Relaxed crystal structures

Nb2Se5 (R-3m), relaxed in r2SCAN+rVV10:
{"group": "R-3m", "cell": {"a": 3.47, "c": 44.482}, "sites": [["Nb", "6c", 0, 0, 0.4294], ["Se", "3a", 0, 0, 0], ["Se", "6c", 0, 0, 0.0587], ["Se", "6c", 0, 0, 0.2001]]}

Nb2Se5 (P21/m), relaxed in r2SCAN+rVV10:
{"group": "P2_1/m", "cell": {"a": 9.296, "b": 3.502, "c": 10.566, "beta": 115.49}, "sites": [["Nb", "2e", 0.2249, 0.25, 0.1379], ["Nb", "2e", 0.0491, 0.75, 0.4084], ["Se", "2e", 1.0096, 0.75, 0.1344], ["Se", "2e", 0.3403, 0.75, 0.0157], ["Se", "2e", 0.4592, 0.75, 0.2615], ["Se", "2e", 0.2622, 0.25, 0.4097], ["Se", "2e", 0.1774, 0.75, 0.6784]]}

NbSe3 (P21/m), no spin, relaxed in r2SCAN+rVV10:
{"group": "P2_1/m", "cell": {"a": 9.907, "b": 3.505, "c": 12.225, "beta": 124.51}, "sites": [["Nb", "2e", 0.219, 0.25, 0.171], ["Nb", "2e", 0.9322, 0.75, 0.3067], ["Se", "2e", 0.9812, 0.75, 0.1011], ["Se", "2e", 0.375, 0.75, 0.1168], ["Se", "2e", 0.4265, 0.75, 0.3447], ["Se", "2e", 0.1682, 0.25, 0.3689], ["Se", "2e", 0.7152, 0.25, 0.1367], ["Se", "2e", 0.8402, 0.25, 0.4155]]}

Nb2Se5 (P21/m), relaxed in r2SCAN+rVV10:
{"group": "P2_1/m", "cell": {"a": 30.576, "b": 3.489, "c": 12.124, "beta": 87.86}, "sites": [["Nb", "2e", 0.1928, 0.25, 0.822], ["Nb", "2e", 0.0753, 0.75, 0.6931], ["Nb", "2e", 0.1162, 0.75, 0.0977], ["Nb", "2e", 0.1529, 0.25, 0.4178], ["Nb", "2e", 0.3961, 0.25, 0.6346], ["Nb", "2e", 0.3967, 0.75, 0.8854], ["Nb", "2e", 0.3961, 0.25, 0.1356], ["Nb", "2e", 0.3955, 0.75, 0.3846], ["Se", "2e", 0.1291, 0.75, 0.8685], ["Se", "2e", 0.139, 0.25, 0.647], ["Se", "2e", 0.2344, 0.75, 0.691], ["Se", "2e", 0.0335, 0.25, 0.8239], ["Se", "2e", 0.2467, 0.75, 0.8995], ["Se", "2e", 0.02, 0.25, 0.6182], ["Se", "2e", 0.1801, 0.25, 0.0465], ["Se", "2e", 0.0893, 0.75, 0.4698], ["Se", "2e", 0.0579, 0.25, 0.0329], ["Se", "2e", 0.2115, 0.75, 0.4814], ["Se", "2e", 0.0914, 0.25, 0.2522], ["Se", "2e", 0.1769, 0.75, 0.2631], ["Se", "2e", 0.3421, 0.25, 0.8071], ["Se", "2e", 0.3418, 0.75, 0.0571], ["Se", "2e", 0.3407, 0.25, 0.3065], ["Se", "2e", 0.3413, 0.75, 0.5564], ["Se", "2e", 0.4505, 0.25, 0.7959], ["Se", "2e", 0.4504, 0.75, 0.0471], ["Se", "2e", 0.4499, 0.25, 0.297], ["Se", "2e", 0.45, 0.75, 0.5458]]}

Nb2Se5 (C2/m), relaxed in r2SCAN+rVV10:
{"group": "C2/m", "cell": {"a": 13.293, "b": 3.427, "c": 14.359, "beta": 104.66}, "sites": [["Nb", "4i", 0.1495, 0, 0.3711], ["Nb", "4i", 0.5633, 0, 0.1607], ["Se", "4i", 0.6532, 0, 0.5124], ["Se", "4i", 0.4972, 0, 0.3141], ["Se", "4i", 0.7449, 0, 0.284], ["Se", "4i", 0.9141, 0, 0.1038], ["Se", "4i", 0.1585, 0, 0.0769]]}

Nb2Se5 (P21/m), relaxed in r2SCAN+rVV10:
{"group": "P2_1/m", "cell": {"a": 10.6, "b": 3.494, "c": 17.449, "beta": 103.51}, "sites": [["Nb", "2e", 0.1746, 0.25, 0.9744], ["Nb", "2e", 0.2811, 0.75, 0.2122], ["Nb", "2e", 0.6267, 0.25, 0.3553], ["Nb", "2e", 0.883, 0.75, 0.4561], ["Se", "2e", 0.0936, 0.75, 0.0676], ["Se", "2e", 0.1306, 0.75, 0.8571], ["Se", "2e", 0.3509, 0.75, 0.9598], ["Se", "2e", 0.3546, 0.25, 0.116], ["Se", "2e", 0.105, 0.25, 0.2343], ["Se", "2e", 0.3651, 0.25, 0.3278], ["Se", "2e", 0.5562, 0.75, 0.2407], ["Se", "2e", 0.8498, 0.25, 0.3372], ["Se", "2e", 0.6269, 0.75, 0.4618], ["Se", "2e", 0.8848, 0.25, 0.5658]]}

Nb2Se5 (Pm), relaxed in r2SCAN+rVV10:
{"group": "Pm", "cell": {"a": 10.408, "b": 3.491, "c": 35.373, "beta": 102.55}, "sites": [["Nb", "1a", 0.1735, 0, 0.9869], ["Nb", "1b", 0.8294, 0.5, 0.015], ["Nb", "1a", 0.713, 0, 0.8987], ["Nb", "1a", 0.2337, 0, 0.7123], ["Nb", "1b", 0.8831, 0.5, 0.7382], ["Nb", "1b", 0.3406, 0.5, 0.8291], ["Nb", "1a", 0.7738, 0, 0.6203], ["Nb", "1b", 0.3995, 0.5, 0.5575], ["Nb", "1b", 0.2979, 0.5, 0.1039], ["Nb", "1a", 0.5559, 0, 0.1679], ["Nb", "1b", 0.8195, 0.5, 0.2236], ["Nb", "1a", 0.0872, 0, 0.2766], ["Nb", "1b", 0.3542, 0.5, 0.3304], ["Nb", "1a", 0.6212, 0, 0.3843], ["Nb", "1b", 0.8887, 0.5, 0.4376], ["Nb", "1a", 0.1506, 0, 0.4941], ["Se", "1b", 0.0964, 0.5, 0.034], ["Se", "1a", 0.9059, 0, 0.9681], ["Se", "1b", 0.1322, 0.5, 0.9291], ["Se", "1a", 0.8743, 0, 0.073], ["Se", "1b", 0.351, 0.5, 0.9774], ["Se", "1a", 0.6562, 0, 0.0277], ["Se", "1b", 0.6413, 0.5, 0.9473], ["Se", "1b", 0.8872, 0.5, 0.8853], ["Se", "1b", 0.6166, 0.5, 0.8432], ["Se", "1b", 0.1515, 0.5, 0.7585], ["Se", "1a", 0.9643, 0, 0.6917], ["Se", "1b", 0.1918, 0.5, 0.6547], ["Se", "1a", 0.9211, 0, 0.7961], ["Se", "1b", 0.4113, 0.5, 0.7036], ["Se", "1a", 0.7048, 0, 0.7467], ["Se", "1a", 0.4159, 0, 0.7813], ["Se", "1b", 0.7028, 0.5, 0.6695], ["Se", "1a", 0.165, 0, 0.8414], ["Se", "1b", 0.9493, 0.5, 0.6083], ["Se", "1a", 0.4368, 0, 0.8846], ["Se", "1b", 0.6721, 0.5, 0.5644], ["Se", "1a", 0.5059, 0, 0.6109], ["Se", "1a", 0.3562, 0, 0.0543], ["Se", "1a", 0.1335, 0, 0.1201], ["Se", "1b", 0.5602, 0.5, 0.1142], ["Se", "1b", 0.3835, 0.5, 0.1805], ["Se", "1a", 0.8087, 0, 0.1687], ["Se", "1a", 0.6546, 0, 0.2419], ["Se", "1b", 0.0694, 0.5, 0.2209], ["Se", "1b", 0.9271, 0.5, 0.2969], ["Se", "1a", 0.336, 0, 0.2744], ["Se", "1a", 0.1945, 0, 0.3505], ["Se", "1b", 0.603, 0.5, 0.3285], ["Se", "1b", 0.4608, 0.5, 0.4044], ["Se", "1a", 0.871, 0, 0.3821], ["Se", "1a", 0.7271, 0, 0.4578], ["Se", "1b", 0.1417, 0.5, 0.4389], ["Se", "1b", 0.9842, 0.5, 0.5111], ["Se", "1a", 0.4078, 0, 0.5018], ["Se", "1a", 0.223, 0, 0.5688]]}

Nb2Se5 (C2/m), relaxed in r2SCAN+rVV10:
{"group": "C2/m", "cell": {"a": 23.933, "b": 3.47, "c": 16.049, "beta": 106.04}, "sites": [["Nb", "4i", 0.1192, 0, 0.1352], ["Nb", "4i", 0.1187, 0, 0.5072], ["Nb", "4i", 0.3294, 0, 0.0797], ["Nb", "4i", 0.3802, 0, 0.676], ["Se", "4i", 0.0461, 0, 0.3543], ["Se", "4i", 0.0925, 0, 0.8318], ["Se", "4i", 0.1827, 0, 0.8011], ["Se", "4i", 0.1919, 0, 0.4176], ["Se", "4i", 0.2087, 0, 0.0475], ["Se", "4i", 0.3076, 0, 0.7711], ["Se", "4i", 0.3216, 0, 0.3912], ["Se", "4i", 0.4119, 0, 0.9931], ["Se", "4i", 0.451, 0, 0.4489], ["Se", "4i", 0.4531, 0, 0.829]]}
